Relaxed structures: I4/mmm In(101) on Pnma Ca3SiO(110)

8 cells of In(101) on 1 of Ca3SiO(110), with [11-1] along [001]; the film is strained by +0.4% and −0.2% in the plane and +0.0% along its normal. The learned potential PET-MAD placed the film on the substrate, for up to three pairs of terminations. DFT then relaxed up to 6 Å on each side of the interface, with the rest of the substrate held and the rest of the film rigid, and the same atoms of each slab alone.

The interface (Ca54In40O18Si18), relaxed in r2SCAN+rVV10:
130
Lattice="6.652 0 0 0 11.4833 0 0 0 50.4" pbc="T T F"
Si 3.314 1.906 6.726
Ca 2.184 4.585 6.653
Ca 6.296 1.978 6.803
Ca 4.345 10.701 6.96
O 6.353 0.02 7.977
O 3.296 5.637 8.121
Ca 1.757 0.983 9.039
Ca 4.987 6.734 8.977
Ca 3.722 3.723 9.225
Ca 0.248 9.638 9.235
Si 0.124 3.856 9.308
Ca 1.812 6.502 9.511
Si 3.33 9.512 9.473
Ca 5.059 0.787 9.648
O 0.019 7.655 10.56
O 3.331 1.882 10.701
Ca 1.633 2.977 11.832
Ca 5.002 8.704 11.889
Ca 6.41 5.728 11.951
Ca 3.059 11.475 12.036
Ca 4.945 2.76 12.128
Si 3.358 5.72 12.073
Ca 1.677 8.475 12.067
Si 0.006 11.464 12.073
O 0 3.819 13.356
O 3.326 9.56 13.356
Ca 1.707 4.877 14.583
Ca 0.218 1.904 14.707
Si 3.329 1.915 14.722
Si 0.003 7.638 14.696
Ca 3.544 7.649 14.711
Ca 4.945 10.67 14.656
Ca 5.033 4.675 14.835
Ca 1.619 10.366 14.762
O 3.326 5.734 16.063
O 0 11.476 16.063
Ca 1.619 6.793 17.29
Ca 5.033 1.102 17.363
Ca 3.108 3.819 17.414
Si 6.649 3.83 17.43
Si 3.323 9.553 17.403
Ca 6.434 9.564 17.419
Ca 1.707 0.798 17.469
Ca 4.945 6.591 17.542
O 3.326 1.907 18.77
O 0 7.649 18.77
Ca 1.707 8.708 19.997
Ca 4.945 3.017 20.07
Ca 0.218 5.734 20.121
Si 3.329 5.745 20.137
Si 0.003 11.468 20.11
Ca 3.544 11.479 20.126
Ca 1.619 2.713 20.177
Ca 5.033 8.506 20.249
O 0 3.823 21.477
O 3.326 9.564 21.477
Ca 1.619 10.623 22.705
Si 3.323 1.9 22.817
Ca 6.434 1.911 22.833
Ca 5.033 4.933 22.777
Ca 3.108 7.649 22.828
Si 6.649 7.66 22.844
Ca 1.707 4.628 22.884
Ca 4.945 10.421 22.956
O 3.326 5.738 24.184
O 0 11.479 24.184
Ca 1.715 0.981 25.437
Ca 3.496 3.806 25.469
Si 6.639 3.837 25.474
Ca 4.976 6.816 25.488
Si 3.329 9.556 25.482
Ca 5.006 0.836 25.634
Ca 0.205 9.558 25.602
Ca 1.666 6.631 25.658
O 3.345 1.919 26.827
O 6.634 7.639 26.956
Si 0.026 0.032 28.048
Ca 1.629 2.965 28.018
Si 3.25 5.695 28.133
Ca 4.964 2.913 28.236
Ca 6.432 5.67 28.245
Ca 4.894 8.728 28.193
Ca 3.183 0.041 28.382
Ca 1.611 8.547 28.621
O 3.331 9.609 29.444
O 0.108 3.704 29.516
Ca 0.012 1.539 30.618
Si 3.409 2.165 30.604
Ca 1.732 4.743 30.863
In 6.169 7.371 30.992
Ca 3.834 9.807 31.501
In 4.943 4.191 31.572
In 0.583 10.244 32.21
In 2.539 1.061 32.807
In 4.248 6.754 33.019
In 1.422 7.57 33.12
In 0.217 2.988 33.579
In 5.281 0.255 33.856
In 3.026 4.259 34.365
In 0.712 9.726 35.44
In 5.69 7.183 35.609
In 1.744 1.148 35.74
In 2.53 7.006 35.836
In 3.93 9.901 35.802
In 4.752 2.364 35.868
In 0.474 4.585 36.044
In 0.454 0.865 38.495
In 3.78 0.865 38.495
In 2.117 3.736 38.495
In 5.443 3.736 38.495
In 0.454 6.607 38.495
In 3.78 6.607 38.495
In 2.117 9.478 38.495
In 5.443 9.478 38.495
In 0.431 2.785 41.122
In 3.757 2.785 41.122
In 2.094 5.656 41.122
In 5.42 5.656 41.122
In 0.431 8.527 41.122
In 3.757 8.527 41.122
In 2.094 11.398 41.122
In 5.42 11.398 41.122
In 2.074 1.844 43.826
In 5.4 1.844 43.826
In 0.411 4.715 43.826
In 3.737 4.715 43.826
In 2.074 7.586 43.826
In 5.4 7.586 43.826
In 0.411 10.457 43.826
In 3.737 10.457 43.826

The strained slab of I4/mmm In(101) alone (In40), relaxed in r2SCAN+rVV10:
40
Lattice="6.652 0 0 0 11.4833 0 0 0 24" pbc="T T F"
In 0.456 2.641 6.618
In 3.789 2.632 6.618
In 2.121 5.502 6.618
In 5.442 5.515 6.623
In 0.456 8.375 6.626
In 3.774 8.383 6.622
In 5.438 11.243 6.623
In 2.107 11.255 6.625
In 2.112 1.675 9.345
In 5.444 1.659 9.345
In 0.441 4.54 9.345
In 3.775 4.53 9.344
In 2.104 7.398 9.346
In 5.423 7.413 9.349
In 0.441 10.274 9.349
In 3.758 10.283 9.348
In 0.427 0.804 11.989
In 3.753 0.804 11.989
In 2.09 3.675 11.989
In 5.416 3.675 11.989
In 0.427 6.546 11.989
In 3.753 6.546 11.989
In 2.09 9.417 11.989
In 5.416 9.417 11.989
In 0.404 2.724 14.616
In 3.73 2.724 14.616
In 2.067 5.595 14.616
In 5.393 5.595 14.616
In 0.404 8.466 14.616
In 3.73 8.466 14.616
In 2.067 11.337 14.616
In 5.393 11.337 14.616
In 2.047 1.783 17.32
In 5.373 1.783 17.32
In 0.384 4.654 17.32
In 3.71 4.654 17.32
In 2.047 7.525 17.32
In 5.373 7.525 17.32
In 0.384 10.396 17.32
In 3.71 10.396 17.32

The interface (Ca54In40O18Si18), relaxed in r2SCAN+rVV10:
130
Lattice="6.652 0 0 0 11.4833 0 0 0 50.4" pbc="T T F"
Ca 2.933 7.651 6.759
Ca 5.398 10.337 6.775
Si 6.509 7.644 6.852
Ca 5.399 5.028 6.961
O 3.45 5.813 8.016
O 6.632 11.402 8.145
Ca 1.701 1.021 8.91
Ca 1.383 6.289 9.171
Ca 0.448 9.506 9.268
Si 3.445 9.744 9.304
Si 6.556 3.702 9.446
Ca 4.792 7.083 9.413
Ca 5.17 0.861 9.528
Ca 3.509 3.983 9.464
O 3.299 1.93 10.585
O 0.043 7.637 10.7
Ca 1.576 2.887 11.862
Ca 3.07 11.461 11.931
Si 3.321 5.705 12.032
Ca 6.436 5.733 12.012
Ca 1.832 8.356 11.995
Ca 5.192 8.861 12.024
Si 0.027 0.028 12.113
Ca 4.945 2.76 12.124
O 0 3.819 13.352
O 3.326 9.56 13.352
Ca 1.707 4.877 14.579
Ca 0.218 1.904 14.703
Si 3.329 1.915 14.719
Si 0.003 7.638 14.692
Ca 3.544 7.649 14.708
Ca 4.945 10.67 14.652
Ca 5.033 4.675 14.831
Ca 1.619 10.366 14.759
O 3.326 5.734 16.059
O 0 11.476 16.059
Ca 1.619 6.793 17.287
Ca 5.033 1.102 17.359
Ca 3.108 3.819 17.41
Si 6.649 3.83 17.426
Si 3.323 9.553 17.399
Ca 6.434 9.564 17.415
Ca 1.707 0.798 17.466
Ca 4.945 6.591 17.538
O 3.326 1.907 18.766
O 0 7.649 18.766
Ca 1.707 8.708 19.994
Ca 4.945 3.017 20.066
Ca 0.218 5.734 20.117
Si 3.329 5.745 20.133
Si 0.003 11.468 20.106
Ca 3.544 11.479 20.122
Ca 1.619 2.713 20.173
Ca 5.033 8.506 20.245
O 0 3.823 21.473
O 3.326 9.564 21.473
Ca 1.619 10.623 22.701
Si 3.323 1.9 22.813
Ca 6.434 1.911 22.829
Ca 5.033 4.933 22.773
Ca 3.108 7.649 22.824
Si 6.649 7.66 22.84
Ca 1.707 4.628 22.88
Ca 4.945 10.421 22.952
O 3.326 5.738 24.18
O 0 11.479 24.18
Ca 1.793 0.98 25.398
Si 0.005 3.8 25.425
Ca 1.497 6.485 25.514
Ca 4.835 6.891 25.535
Ca 0.142 9.562 25.5
Si 3.324 9.583 25.491
Ca 3.545 3.838 25.643
Ca 5.129 0.973 25.712
O 3.37 1.889 26.949
O 6.589 7.653 26.851
Ca 1.461 2.807 28.053
Ca 1.791 8.41 28.069
Si 0.1 11.429 28.064
Si 3.2 5.69 28.187
Ca 6.318 5.727 28.237
Ca 3.27 11.394 28.213
Ca 5.132 8.89 28.309
Ca 4.883 2.826 28.775
O 0.043 3.879 29.34
O 3.177 9.461 29.477
Si 0.102 7.598 30.738
Ca 1.378 10.446 30.678
Ca 1.417 4.637 30.812
Ca 3.542 7.592 30.754
In 2.846 1.796 31.129
In 4.637 0.001 32.424
In 4.636 3.574 32.595
In 0.467 1.76 32.827
In 6.158 6.082 32.959
In 6.18 9.085 32.965
In 2.812 6.013 33.524
In 2.668 9.186 33.505
In 5.442 1.788 35.395
In 0.631 4.576 35.505
In 2.096 1.802 35.563
In 5.337 7.549 35.626
In 0.538 10.505 35.564
In 4.013 4.454 35.785
In 3.921 10.603 35.773
In 2.013 7.502 35.986
In 0.329 2.478 38.411
In 3.655 2.478 38.411
In 1.992 5.349 38.411
In 5.318 5.349 38.411
In 0.329 8.22 38.411
In 3.655 8.22 38.411
In 1.992 11.091 38.411
In 5.318 11.091 38.411
In 0.351 0.558 41.038
In 3.678 0.558 41.038
In 2.014 3.429 41.038
In 5.34 3.429 41.038
In 0.351 6.3 41.038
In 3.678 6.3 41.038
In 2.014 9.171 41.038
In 5.34 9.171 41.038
In 2.035 1.499 43.742
In 5.361 1.499 43.742
In 0.372 4.37 43.742
In 3.698 4.37 43.742
In 2.035 7.241 43.742
In 5.361 7.241 43.742
In 0.372 10.112 43.742
In 3.698 10.112 43.742
